Relaxed structures: C2/m In2Ge2O7(110) on R-3 MgPdF6(11-20)

3 cells of In2Ge2O7(110) on 2 of MgPdF6(11-20), with [1-10] along [1-10-1]; the film is strained by −2.6% and −4.1% in the plane and +3.5% along its normal. The learned potential PET-MAD placed the film on the substrate, for up to three pairs of terminations. DFT then relaxed up to 6 Å on each side of the interface, with the rest of the substrate held and the rest of the film rigid, and the same atoms of each slab alone.

The interface (96 F, 24 Ge, 24 In, 16 Mg, 84 O and 16 Pd atoms), relaxed in r2SCAN+rVV10:
260
Lattice="5.3086 0 0 1.7224 14.2898 0 0 0 56" pbc="T T F"
F 3.675 0.382 7.074
F 4.536 7.527 7.074
F 1.109 0.431 7.699
F 1.97 7.575 7.699
F 3.371 5.283 8.012
F 4.232 12.428 8.012
Pd 3.541 7.136 8.59
Pd 4.402 14.281 8.59
F 2.865 1.853 9.13
Mg 2.971 3.752 9.053
F 3.727 8.998 9.13
Mg 3.832 10.897 9.053
F 1.205 4.134 9.591
F 5.167 6.644 9.565
F 2.066 11.279 9.591
F 6.028 13.789 9.565
F 2.526 6.647 10.207
F 3.388 13.792 10.207
F 5.427 1.866 10.462
F 4.04 4.169 10.543
F 6.288 9.011 10.462
F 4.902 11.313 10.543
Mg 0.871 7.139 11.155
Mg 1.732 14.284 11.155
Pd 5.712 3.584 11.261
Pd 6.574 10.729 11.261
F 2.094 3.032 11.962
F 0.697 5.326 11.986
F 2.956 10.177 11.962
F 1.559 12.471 11.986
F 3.633 0.547 12.087
F 4.494 7.692 12.087
F 1.02 0.535 12.792
F 4.824 3.013 12.839
F 1.881 7.68 12.792
F 5.685 10.158 12.839
F 3.306 5.388 12.897
F 4.167 12.533 12.897
Pd 2.654 0 13.645
Mg 3.085 3.572 13.645
Pd 3.515 7.145 13.645
Mg 3.946 10.717 13.645
F 2.876 1.754 14.381
F 3.737 8.899 14.381
F 1.403 4.12 14.518
F 5.162 6.611 14.465
F 2.265 11.265 14.518
F 6.023 13.756 14.465
F 2.543 6.597 15.201
F 3.404 13.742 15.201
F 5.517 1.818 15.339
F 4.093 4.106 15.254
F 6.378 8.963 15.339
F 4.954 11.251 15.254
Mg 0 0 16.074
Pd 0.431 3.572 16.074
Mg 0.861 7.145 16.074
Pd 1.292 10.717 16.074
F 0.653 5.327 16.81
F 1.514 12.472 16.81
F 3.627 0.548 16.948
F 2.077 3.039 16.895
F 4.488 7.693 16.948
F 2.938 10.184 16.895
F 4.766 3.025 17.63
F 5.628 10.169 17.63
F 1.008 0.534 17.684
F 1.869 7.679 17.684
F 3.294 5.391 17.768
F 4.155 12.536 17.768
Pd 2.654 0 18.504
Mg 3.085 3.572 18.504
Pd 3.515 7.145 18.504
Mg 3.946 10.717 18.504
F 2.876 1.754 19.24
F 3.737 8.899 19.24
F 5.162 6.611 19.324
F 6.023 13.756 19.324
F 1.403 4.12 19.377
F 2.265 11.265 19.377
F 4.093 4.106 20.113
F 2.543 6.597 20.06
F 4.954 11.251 20.113
F 3.404 13.742 20.06
F 5.517 1.818 20.198
F 6.378 8.963 20.198
Mg 0 0 20.933
Pd 0.431 3.572 20.933
Mg 0.861 7.145 20.933
Pd 1.292 10.717 20.933
F 5.947 5.315 21.679
F 4.434 7.642 21.708
F 2.951 10.198 21.724
F 1.506 12.467 21.671
F 2.061 3.035 21.771
F 3.633 0.538 21.975
F 4.824 3.043 22.531
F 5.61 10.144 22.456
F 0.985 0.547 22.576
F 3.187 5.359 22.606
F 1.881 7.684 22.56
F 4.142 12.604 22.804
Mg 3.119 3.544 23.319
Pd 3.549 7.118 23.306
Mg 3.96 10.723 23.389
Pd 2.58 0.073 23.526
F 5.203 6.498 24.033
F 3.848 8.839 24.015
F 2.208 11.031 24.137
F 2.72 1.87 24.194
F 5.906 13.907 24.466
F 3.755 4.281 24.959
F 2.753 6.641 24.973
F 4.957 11.133 24.993
F 3.249 13.937 25.072
F 6.259 8.578 25.174
F 1.103 4.57 25.294
Mg 0.985 6.596 25.672
Pd 1.308 10.408 25.715
F 5.289 2.17 25.763
Mg 6.873 14.15 26.214
Pd 4.933 3.921 26.416
F 2.906 9.711 26.384
F 1.643 12.156 26.488
F 4.729 5.836 26.823
F 3.67 0.821 27.044
F 5.657 9.884 27.268
O 3.496 3.464 27.702
F 0.721 3.382 27.9
O 0.743 0.304 28.049
O 1.753 5.909 27.955
O 4.112 8.104 28.038
O 4.76 12.78 28.015
In 4.624 1.741 28.668
Ge 2.76 4.74 28.796
In 5.455 6.854 28.893
O 2.468 10.69 28.856
In 5.87 11.341 28.882
Ge 3.83 13.903 28.924
Ge 3.346 9.248 29.107
O 4.106 5.403 29.706
O 3.078 0.855 29.774
O 2.307 8.123 30.028
O 4.723 9.903 30.038
O 2.038 3.862 30.123
O 3.273 13.103 30.376
O 4.976 2.418 30.636
O 5.959 12.172 30.827
O 5.356 7.282 30.903
Ge 0.995 3.261 31.404
Ge 1.484 8.005 31.579
Ge 2.096 12.767 31.585
In 3.612 1.166 31.858
In 4.147 5.883 31.887
In 4.745 10.764 31.948
O 1.924 2.214 32.437
O 5.783 4.627 32.359
O 6.416 9.464 32.413
O 6.931 14.211 32.439
O 2.474 6.933 32.53
O 3.031 11.73 32.625
O 4.708 2.241 33.484
O 3.231 4.698 33.502
O 5.283 7.004 33.484
O 3.805 9.461 33.502
O 5.857 11.768 33.484
O 4.38 14.224 33.502
In 0.928 0.911 34.091
In 1.502 5.675 34.091
In 2.076 10.438 34.091
Ge 4.232 3.617 34.426
Ge 4.806 8.381 34.426
Ge 5.38 13.144 34.426
O 5.531 4.393 35.294
O 6.105 9.156 35.294
O 6.679 13.92 35.294
O 3.266 3.006 35.716
O 3.84 7.769 35.716
O 4.414 12.533 35.716
O 1.018 1.567 36.13
O 1.593 6.33 36.13
O 2.167 11.093 36.13
Ge 2.317 2.348 36.992
Ge 2.892 7.111 36.992
Ge 3.466 11.874 36.992
In 5.047 0.285 37.333
In 5.621 5.048 37.333
In 6.196 9.811 37.333
O 3.314 1.265 37.917
O 3.888 6.028 37.917
O 4.463 10.791 37.917
O 1.829 3.708 37.953
O 2.403 8.471 37.953
O 2.977 13.234 37.953
O 0.829 1.353 38.918
O 4.661 3.81 38.936
O 1.404 6.116 38.918
O 5.235 8.573 38.936
O 1.978 10.88 38.918
O 5.809 13.336 38.936
In 2.358 0.023 39.526
In 2.932 4.787 39.526
In 3.506 9.55 39.526
Ge 0.353 2.729 39.861
Ge 0.927 7.493 39.861
Ge 1.501 12.256 39.861
O 1.652 3.505 40.729
O 2.227 8.268 40.729
O 2.801 13.032 40.729
O 4.695 2.118 41.15
O 5.269 6.881 41.15
O 5.844 11.644 41.15
O 2.448 0.678 41.564
O 3.022 5.442 41.564
O 3.596 10.205 41.564
Ge 3.747 1.46 42.427
Ge 4.321 6.223 42.427
Ge 4.895 10.986 42.427
In 1.742 4.16 42.767
In 2.317 8.923 42.767
In 2.891 13.687 42.767
O 4.744 0.377 43.351
O 3.258 2.82 43.388
O 5.318 5.14 43.351
O 3.833 7.583 43.388
O 5.892 9.903 43.351
O 4.407 12.346 43.388
O 0.769 2.878 44.294
O 1.344 7.641 44.294
O 1.918 12.404 44.294
O 2.146 0.38 44.495
O 2.72 5.143 44.495
O 3.294 9.906 44.495
In 4.389 3.896 44.952
In 4.963 8.659 44.952
In 5.537 13.423 44.952
Ge 1.731 1.85 45.32
Ge 2.305 6.613 45.32
Ge 2.879 11.377 45.32
O 3.157 2.533 46.052
O 3.731 7.297 46.052
O 4.305 12.06 46.052
O 0.752 1.663 46.751
O 1.326 6.426 46.751
O 1.9 11.189 46.751
O 4.678 4.407 47.018
O 5.252 9.171 47.018
O 5.826 13.934 47.018
Ge 5.287 0.611 47.922
Ge 5.861 5.374 47.922
Ge 6.435 10.137 47.922
In 3.257 3.173 48.051
In 3.831 7.936 48.051
In 4.405 12.7 48.051
O 1.737 4.355 48.689
O 2.311 9.118 48.689
O 2.885 13.882 48.689
O 4.326 1.672 48.925
O 4.9 6.435 48.925
O 5.474 11.198 48.925

The strained slab of C2/m In2Ge2O7(110) alone (24 Ge, 24 In and 84 O atoms), relaxed in r2SCAN+rVV10:
132
Lattice="5.3086 0 0 1.7224 14.2898 0 0 0 34.56" pbc="T T F"
O 3.626 3.396 6.785
O 4.2 8.159 6.784
O 4.776 12.924 6.785
O 0.904 0.711 7.037
O 1.477 5.473 7.038
O 2.052 10.237 7.038
In 4.694 1.899 7.66
In 5.268 6.662 7.659
In 5.844 11.427 7.66
Ge 2.67 4.456 7.793
Ge 3.245 9.22 7.793
Ge 3.818 13.983 7.793
O 3.279 0.659 8.697
O 3.854 5.423 8.697
O 4.429 10.185 8.696
O 1.912 3.397 8.969
O 2.487 8.161 8.969
O 3.055 12.923 8.965
O 4.806 2.531 9.658
O 5.381 7.294 9.658
O 5.952 12.059 9.659
Ge 0.92 3.224 10.39
Ge 1.495 7.988 10.39
Ge 2.068 12.751 10.389
In 3.563 1.179 10.759
In 4.138 5.943 10.759
In 4.711 10.705 10.759
O 5.802 4.687 11.223
O 6.376 9.451 11.223
O 6.951 14.214 11.222
O 1.874 2.198 11.422
O 2.449 6.961 11.422
O 3.022 11.724 11.42
O 4.687 2.235 12.335
O 5.261 6.998 12.335
O 5.835 11.762 12.335
O 3.209 4.692 12.353
O 3.784 9.455 12.353
O 4.358 14.218 12.353
In 0.906 0.905 12.943
In 1.48 5.669 12.943
In 2.054 10.432 12.943
Ge 4.21 3.611 13.278
Ge 4.784 8.375 13.278
Ge 5.358 13.138 13.278
O 5.51 4.387 14.145
O 6.084 9.15 14.145
O 6.658 13.914 14.145
O 3.244 3 14.567
O 3.818 7.763 14.567
O 4.392 12.527 14.567
O 0.997 1.56 14.981
O 1.571 6.324 14.981
O 2.145 11.087 14.981
Ge 2.296 2.342 15.844
Ge 2.87 7.105 15.844
Ge 3.444 11.868 15.844
In 5.025 0.279 16.184
In 5.599 5.042 16.184
In 6.174 9.805 16.184
O 3.292 1.259 16.768
O 1.807 3.702 16.805
O 3.866 6.022 16.768
O 2.381 8.465 16.805
O 4.441 10.785 16.768
O 2.955 13.228 16.805
O 0.808 1.347 17.77
O 4.639 3.804 17.788
O 1.382 6.11 17.77
O 5.213 8.567 17.788
O 1.956 10.874 17.77
O 5.787 13.33 17.788
In 2.336 0.017 18.377
In 2.91 4.781 18.377
In 3.484 9.544 18.377
Ge 0.331 2.723 18.712
Ge 0.905 7.487 18.712
Ge 1.479 12.25 18.712
O 1.631 3.499 19.58
O 2.205 8.262 19.58
O 2.779 13.026 19.58
O 4.673 2.112 20.002
O 5.248 6.875 20.002
O 5.822 11.638 20.002
O 2.426 0.672 20.416
O 3 5.436 20.416
O 3.575 10.199 20.416
Ge 3.725 1.454 21.278
Ge 4.299 6.217 21.278
Ge 4.873 10.98 21.278
In 1.721 4.154 21.619
In 2.295 8.917 21.619
In 2.869 13.681 21.619
O 4.722 0.371 22.203
O 3.237 2.814 22.239
O 5.296 5.134 22.203
O 3.811 7.577 22.239
O 5.87 9.897 22.203
O 4.385 12.34 22.239
O 0.748 2.872 23.146
O 1.322 7.635 23.146
O 1.896 12.398 23.146
O 2.124 0.373 23.346
O 2.698 5.137 23.346
O 3.272 9.9 23.346
In 4.367 3.89 23.803
In 4.941 8.653 23.803
In 5.515 13.417 23.803
Ge 1.709 1.844 24.171
Ge 2.284 6.607 24.171
Ge 2.858 11.371 24.171
O 3.135 2.527 24.904
O 3.709 7.291 24.904
O 4.284 12.054 24.904
O 0.73 1.657 25.602
O 1.304 6.42 25.602
O 1.878 11.183 25.602
O 4.656 4.402 25.869
O 5.23 9.165 25.869
O 5.804 13.928 25.869
Ge 5.265 0.605 26.773
Ge 5.839 5.368 26.773
Ge 6.413 10.132 26.773
In 3.235 3.167 26.903
In 3.809 7.93 26.903
In 4.383 12.694 26.903
O 1.715 4.349 27.54
O 2.289 9.113 27.54
O 2.863 13.876 27.54
O 4.304 1.666 27.777
O 4.878 6.429 27.777
O 5.452 11.192 27.777
